Relaxed structures from a DFT study of interstitial Cl in amorphous Ga-Zn oxide (Ga:Zn = 1:5)

They can include metastable forms and reference structures, such as a clean host or a free molecule. Learned potentials proposed many of the starting structures, and made any amorphous part.

A periodic cell (ClGa12O78Zn60, charge -1), relaxed in r2SCAN:
151
Lattice="12.4148 0 0 0 12.4148 0 0 0 12.4148" pbc="T T T"
Cl 3.217 8.636 0.052
O 12.299 0.783 0.175
Ga 0.375 11.392 0.215
Zn 11.049 8.258 0.273
Zn 9.069 6.015 0.759
Zn 10.586 1.416 0.941
O 1.664 4.8 1.007
O 9.28 7.914 1.055
Zn 5.387 0.228 1.309
O 10.916 5.094 1.317
O 4.645 5.284 1.276
Zn 7.632 9.462 1.299
O 3.519 0.456 1.386
O 0.114 7.861 1.357
O 6.133 8.189 1.546
O 9.695 12.155 1.54
Zn 6.773 3.334 1.657
O 7.607 5.141 1.695
Zn 0.492 6.125 1.845
O 6.797 1.439 1.917
O 6.343 11.024 1.871
O 0.719 11.154 2.034
Zn 6.063 6.359 2.133
Ga 3.07 5.05 2.205
Zn 0.515 9.274 2.527
Zn 7.859 12.125 2.515
Zn 2.75 11.669 2.619
O 11.336 2.145 2.652
Ga 11.189 4.018 2.841
Zn 5.306 9.657 2.858
Zn 0.235 0.606 2.97
Zn 9.406 8.202 2.967
O 2.442 6.542 3.054
O 8.557 10.096 3.103
Zn 10.32 11.051 3.2
O 3.63 3.689 3.351
O 3.558 10.169 3.419
O 0.223 4.893 3.541
O 10.992 9.233 3.482
Zn 8.241 4.882 3.567
O 1.955 0.698 3.75
O 6.72 3.637 3.787
Zn 6.638 1.658 3.938
O 9.819 3.921 4.047
O 5.286 6.048 3.996
O 8.464 6.8 3.982
O 8.328 0.722 4.195
Zn 10.131 1.527 4.209
Ga 3.089 2.047 4.169
O 11.366 12.255 4.288
O 1.01 8.702 4.362
Ga 5.104 4.19 4.471
Zn 0.929 6.686 4.461
O 6.207 8.992 4.536
O 4.823 1.563 4.587
Zn 3.571 6.791 4.647
Zn 6.682 7.144 4.866
Zn 7.903 9.888 4.93
Zn 2.602 9.65 4.96
Ga 11.72 8.868 5.128
Zn 0.962 4.181 5.213
O 11.533 7.06 5.414
O 2.224 2.828 5.606
Zn 9.563 6.956 5.585
O 2.166 5.816 5.772
Zn 0.117 11.733 5.831
O 3.627 8.236 5.95
Zn 10.375 3.91 5.96
O 9.981 2.036 6.143
Zn 5.132 9.427 6.087
O 8.974 8.693 6.231
Zn 8.431 0.679 6.268
O 4.816 4.081 6.25
Zn 4.944 1.098 6.441
O 7.962 11.148 6.385
O 11.546 10.05 6.512
O 1.746 10.619 6.459
O 5.006 11.363 6.53
O 12.143 4.207 6.694
O 6.861 6.535 6.692
O 9.714 5.503 6.831
Zn 2.96 4.38 6.98
O 0.204 0.744 7.077
O 6.764 1.245 7.131
Zn 1.734 1.836 7.244
Zn 11.888 6.106 7.155
Zn 9.701 10.346 7.241
Zn 3.206 11.376 7.417
Zn 5.463 5.439 7.495
Zn 2.736 7.31 7.464
O 3.385 0.907 7.57
Ga 10.986 1.334 7.576
Zn 7.674 8.118 7.588
Ga 6.546 11.307 7.584
Zn 8.138 5.285 7.66
Zn 0.704 9.458 7.67
O 0.781 7.465 7.834
O 6.215 9.361 7.779
O 9.81 12.359 7.783
O 3.761 5.787 8.249
O 1.887 3.453 8.414
Zn 6.732 2.547 8.545
Zn 12.405 3.907 8.815
O 6.836 4.576 8.765
O 11.109 2.431 9.043
O 11.602 5.74 9.154
O 3.277 8.351 9.221
Zn 4.904 9.349 9.217
O 9.516 9.938 9.239
O 8.269 7.297 9.311
O 3.753 11.019 9.307
O 6.97 11.677 9.325
Zn 4.015 0.512 9.447
Zn 8.863 11.896 9.399
O 5.039 2.189 9.522
O 0.529 9.345 9.604
Zn 3.3 3.045 9.657
Ga 0.303 7.295 9.714
Zn 9.959 6.41 9.971
Zn 3.547 6.581 10.027
O 7.9 2.195 10.151
Zn 7.095 6.003 10.196
Zn 11.154 9.704 10.197
Zn 8.085 9.071 10.267
Zn 2.363 9.839 10.307
Zn 9.865 1.872 10.369
O 2.583 1.438 10.652
O 1.63 6.446 10.678
O 6.152 9.155 10.74
O 11.149 7.743 10.801
O 9.883 0.036 10.916
Zn 6.168 1.713 11.064
O 0.364 3.678 11.118
O 3.417 4.399 11.079
O 5.421 6.336 11.088
Zn 6.389 11.059 11.132
Zn 0.868 1.759 11.306
O 8.78 5.455 11.277
Zn 8.169 3.639 11.431
Ga 1.707 4.878 11.596
O 1.805 11.215 11.564
O 5.331 0.107 11.685
Zn 3.191 0.102 11.979
Ga 4.966 4.755 11.98
O 8.197 10.276 11.99
O 6.266 3.457 12.121
O 9.849 2.773 12.178
Zn 11.249 4.064 12.159
Zn 5.372 8.083 12.161
O 11.277 10.306 12.183
Ga 9.681 11.311 12.294

A periodic cell (ClGa12O78Zn60, charge -1), relaxed in HSE06:
151
Lattice="12.4148 0 0 0 12.4148 0 0 0 12.4148" pbc="T T T"
Cl 3.196 8.594 0.043
O 12.299 0.776 0.165
Ga 0.376 11.393 0.22
Zn 11.058 8.256 0.273
Zn 9.069 6.011 0.754
Zn 10.593 1.411 0.941
O 1.678 4.802 1.004
O 9.291 7.906 1.051
Zn 5.396 0.233 1.306
O 10.919 5.083 1.317
O 4.652 5.269 1.279
Zn 7.622 9.479 1.306
O 3.529 0.454 1.387
O 0.114 7.855 1.363
O 6.129 8.197 1.54
O 9.694 12.152 1.532
Zn 6.741 3.349 1.665
O 7.607 5.147 1.698
Zn 0.505 6.12 1.844
O 6.794 1.452 1.924
O 6.35 11.034 1.888
O 0.711 11.155 2.034
Zn 6.061 6.367 2.126
Ga 3.076 5.048 2.203
Zn 0.522 9.27 2.525
Zn 7.865 12.143 2.514
Zn 2.748 11.683 2.624
O 11.333 2.15 2.651
Ga 11.19 4.019 2.84
Zn 5.304 9.672 2.869
Zn 0.236 0.612 2.981
Zn 9.407 8.203 2.957
O 2.441 6.531 3.054
O 8.563 10.093 3.103
Zn 10.328 11.047 3.191
O 3.637 3.694 3.352
O 3.553 10.18 3.425
O 0.216 4.898 3.541
O 10.994 9.232 3.481
Zn 8.249 4.881 3.559
O 1.96 0.725 3.735
O 6.713 3.651 3.787
Zn 6.636 1.675 3.936
O 9.826 3.926 4.045
O 5.286 6.059 3.993
O 8.469 6.8 3.984
O 8.324 0.727 4.2
Zn 10.131 1.521 4.216
Ga 3.098 2.056 4.172
O 11.366 12.255 4.286
O 1.005 8.698 4.359
Ga 5.103 4.209 4.467
Zn 0.927 6.687 4.467
O 6.21 8.995 4.54
O 4.82 1.552 4.585
Zn 3.566 6.789 4.647
Zn 6.69 7.147 4.863
Zn 7.906 9.886 4.93
Zn 2.593 9.646 4.96
Ga 11.72 8.867 5.119
Zn 0.964 4.184 5.21
O 11.53 7.068 5.419
O 2.224 2.831 5.6
Zn 9.565 6.953 5.588
O 2.161 5.815 5.767
Zn 0.105 11.732 5.846
O 3.623 8.24 5.945
Zn 10.376 3.91 5.96
O 9.987 2.036 6.147
Zn 5.139 9.415 6.093
O 4.808 4.095 6.237
O 8.969 8.687 6.233
Zn 8.429 0.678 6.275
Zn 4.951 1.073 6.434
O 7.965 11.143 6.39
O 11.544 10.042 6.502
O 1.743 10.617 6.462
O 5.011 11.351 6.542
O 12.144 4.212 6.689
O 6.848 6.539 6.691
O 9.707 5.497 6.828
Zn 2.955 4.386 6.98
O 0.201 0.749 7.08
O 6.765 1.254 7.125
Zn 1.739 1.837 7.234
Zn 11.889 6.109 7.154
Zn 9.703 10.337 7.241
Zn 3.206 11.373 7.418
Zn 5.459 5.425 7.499
Zn 2.745 7.316 7.469
O 3.384 0.899 7.56
Ga 10.986 1.334 7.578
Zn 8.12 5.295 7.637
Zn 7.67 8.113 7.589
Ga 6.552 11.287 7.583
Zn 0.695 9.454 7.666
O 0.786 7.465 7.837
O 6.212 9.355 7.785
O 9.815 12.359 7.778
O 3.759 5.79 8.249
O 1.889 3.447 8.413
Zn 6.728 2.54 8.553
Zn 12.399 3.906 8.8
O 6.837 4.576 8.758
O 11.109 2.425 9.044
O 11.601 5.745 9.149
O 3.284 8.352 9.222
Zn 4.903 9.362 9.229
O 9.522 9.928 9.24
O 8.264 7.298 9.315
O 3.744 11.02 9.31
O 6.981 11.665 9.315
Zn 3.996 0.517 9.437
Zn 8.876 11.878 9.391
O 5.032 2.189 9.52
O 0.528 9.342 9.597
Zn 3.29 3.042 9.673
Ga 0.306 7.291 9.709
Zn 9.96 6.421 9.972
Zn 3.541 6.585 10.026
O 7.897 2.198 10.155
Zn 7.1 5.991 10.193
Zn 11.161 9.7 10.205
Zn 8.081 9.073 10.272
Zn 2.355 9.839 10.307
Zn 9.858 1.866 10.369
O 2.583 1.428 10.659
O 1.624 6.437 10.675
O 6.149 9.168 10.749
O 11.16 7.741 10.799
O 9.877 0.031 10.914
Zn 6.153 1.73 11.063
O 0.372 3.679 11.132
O 3.419 4.399 11.086
O 5.427 6.333 11.091
Zn 6.401 11.072 11.125
Zn 0.868 1.763 11.303
O 8.786 5.446 11.272
Zn 8.172 3.629 11.443
Ga 1.711 4.878 11.597
O 1.812 11.201 11.587
O 5.341 0.113 11.688
Zn 3.198 0.095 11.986
Ga 4.966 4.762 11.979
O 8.201 10.28 11.994
O 6.264 3.466 12.123
O 9.854 2.766 12.175
Zn 11.248 4.058 12.16
Zn 5.361 8.09 12.158
O 11.278 10.311 12.183
Ga 9.684 11.31 12.29
